Relaxed structures: Pm-3m ThTe(110) on R-3m RbSmO2(10-14)

4 cells of ThTe(110) on 3 of RbSmO2(10-14), with [001] along [20-2-1]; the film is strained by +0.0% and −1.6% in the plane and +0.9% along its normal. The learned potential PET-MAD placed the film on the substrate, for up to three pairs of terminations. DFT then relaxed up to 6 Å on each side of the interface, with the rest of the substrate held and the rest of the film rigid, and the same atoms of each slab alone.

The interface (42 O, 21 Rb, 21 Sm, 20 Te and 20 Th atoms), relaxed in r2SCAN+rVV10:
124
Lattice="0 7.7012 0 -10.7161 0 0 0 0 43.2" pbc="T T F"
Rb -10.707 5.52 6.622
Rb -7.135 5.52 6.622
Rb -3.563 5.52 6.622
O -8.933 0.279 6.874
O -5.361 0.279 6.874
O -1.789 0.279 6.874
Sm -7.147 1.642 7.114
Sm -3.575 1.642 7.114
Sm -0.003 1.642 7.114
O -8.93 3.217 7.219
O -5.358 3.217 7.219
O -1.786 3.217 7.219
O -7.144 1.851 9.27
O -3.572 1.851 9.27
O 0 1.851 9.27
Sm -8.932 3.369 9.477
Sm -5.36 3.369 9.477
Sm -1.788 3.369 9.477
Rb -8.926 7.115 9.491
Rb -5.354 7.115 9.491
Rb -1.782 7.115 9.491
O -7.145 4.831 9.762
O -3.573 4.831 9.762
O -0.001 4.831 9.762
O -8.93 3.377 11.793
O -5.358 3.377 11.793
O -1.786 3.377 11.793
Rb -7.144 1.074 12.032
Rb -3.572 1.074 12.032
Rb 0 1.074 12.032
Sm -7.144 4.925 12.032
Sm -3.572 4.925 12.032
Sm 0 4.925 12.032
O -8.93 6.472 12.272
O -5.358 6.472 12.272
O -1.786 6.472 12.272
O -7.144 5.033 14.405
O -3.572 5.033 14.405
O 0 5.033 14.405
Rb -8.93 2.731 14.645
Rb -5.358 2.731 14.645
Rb -1.786 2.731 14.645
Sm -8.93 6.581 14.645
Sm -5.358 6.581 14.645
Sm -1.786 6.581 14.645
O -7.144 0.428 14.884
O -3.572 0.428 14.884
O 0 0.428 14.884
O -8.93 6.69 17.018
O -5.358 6.69 17.018
O -1.786 6.69 17.018
Sm -7.144 0.537 17.257
Sm -3.572 0.537 17.257
Sm 0 0.537 17.257
Rb -7.144 4.387 17.257
Rb -3.572 4.387 17.257
Rb 0 4.387 17.257
O -8.93 2.085 17.497
O -5.358 2.085 17.497
O -1.786 2.085 17.497
O -7.121 0.639 19.625
O -3.572 0.623 19.638
O -0.022 0.639 19.626
Sm -8.93 2.156 19.828
Rb -8.929 5.994 19.766
Sm -5.351 2.169 19.896
Sm -1.792 2.169 19.896
Rb -5.391 6.044 19.896
Rb -1.752 6.044 19.896
O -7.098 3.699 20.134
O -0.045 3.7 20.133
O -3.572 3.783 20.311
O -8.929 2.208 22.106
O -5.322 2.263 22.257
O -1.82 2.264 22.256
O -8.929 5.239 22.266
Sm -10.599 3.747 22.446
Sm -7.259 3.747 22.447
Rb -10.616 7.645 22.507
Rb -7.242 7.644 22.507
Rb -3.57 7.631 22.508
Sm -3.571 3.656 22.638
O -5.608 5.248 23.323
O -1.53 5.25 23.323
Te -8.925 3.578 25.541
Th -6.103 5.46 25.499
Th -1.032 5.46 25.498
Te -8.925 7.396 25.623
Th -6.205 1.64 25.767
Th -0.929 1.639 25.767
Te -3.567 3.48 25.778
Te -3.567 7.442 25.773
Th -8.925 1.626 28.316
Th -8.925 5.471 28.306
Th -3.567 1.61 28.398
Te -6.258 3.56 28.373
Te -0.876 3.559 28.373
Th -3.567 5.476 28.386
Te -6.266 7.385 28.382
Te -0.868 7.385 28.382
Th -6.246 1.619 31.124
Th -0.888 1.619 31.124
Te -8.925 3.544 31.124
Te -3.567 3.544 31.124
Th -6.246 5.469 31.124
Th -0.888 5.469 31.124
Te -8.925 7.394 31.124
Te -3.567 7.394 31.124
Te -6.247 3.547 33.824
Te -0.889 3.547 33.824
Te -6.247 7.398 33.824
Te -0.889 7.398 33.824
Th -8.924 1.626 33.879
Th -3.566 1.626 33.879
Th -8.924 5.477 33.879
Th -3.566 5.477 33.879
Th -6.248 1.624 36.38
Th -0.89 1.624 36.38
Th -6.248 5.475 36.38
Th -0.89 5.475 36.38
Te -8.924 3.552 36.735
Te -3.566 3.552 36.735
Te -8.924 7.402 36.735
Te -3.566 7.402 36.735

The strained slab of Pm-3m ThTe(110) alone (20 Te and 20 Th atoms), relaxed in r2SCAN+rVV10:
40
Lattice="0 7.7012 0 -10.7161 0 0 0 0 25.6" pbc="T T F"
Te -8.918 3.445 7.196
Te -3.56 3.445 7.196
Te -8.918 7.296 7.196
Te -3.561 7.295 7.196
Th -6.24 1.52 7.489
Th -0.882 1.52 7.49
Th -6.24 5.37 7.49
Th -0.883 5.37 7.49
Th -8.918 1.517 10.024
Th -3.559 1.518 10.024
Th -8.918 5.368 10.024
Th -3.56 5.368 10.024
Te -6.238 3.443 10.058
Te -0.88 3.443 10.058
Te -6.239 7.294 10.058
Te -0.881 7.294 10.058
Th -6.239 1.515 12.803
Th -0.881 1.515 12.803
Te -8.918 3.441 12.803
Te -3.56 3.441 12.803
Th -6.239 5.366 12.803
Th -0.881 5.366 12.803
Te -8.918 7.291 12.803
Te -3.56 7.291 12.803
Te -6.24 3.444 15.502
Te -0.882 3.444 15.502
Te -6.24 7.295 15.502
Te -0.882 7.295 15.502
Th -8.917 1.523 15.557
Th -3.559 1.523 15.557
Th -8.917 5.373 15.557
Th -3.559 5.373 15.557
Th -6.241 1.521 18.058
Th -0.883 1.521 18.058
Th -6.241 5.372 18.058
Th -0.883 5.372 18.058
Te -8.916 3.449 18.413
Te -3.558 3.449 18.413
Te -8.916 7.299 18.413
Te -3.558 7.299 18.413
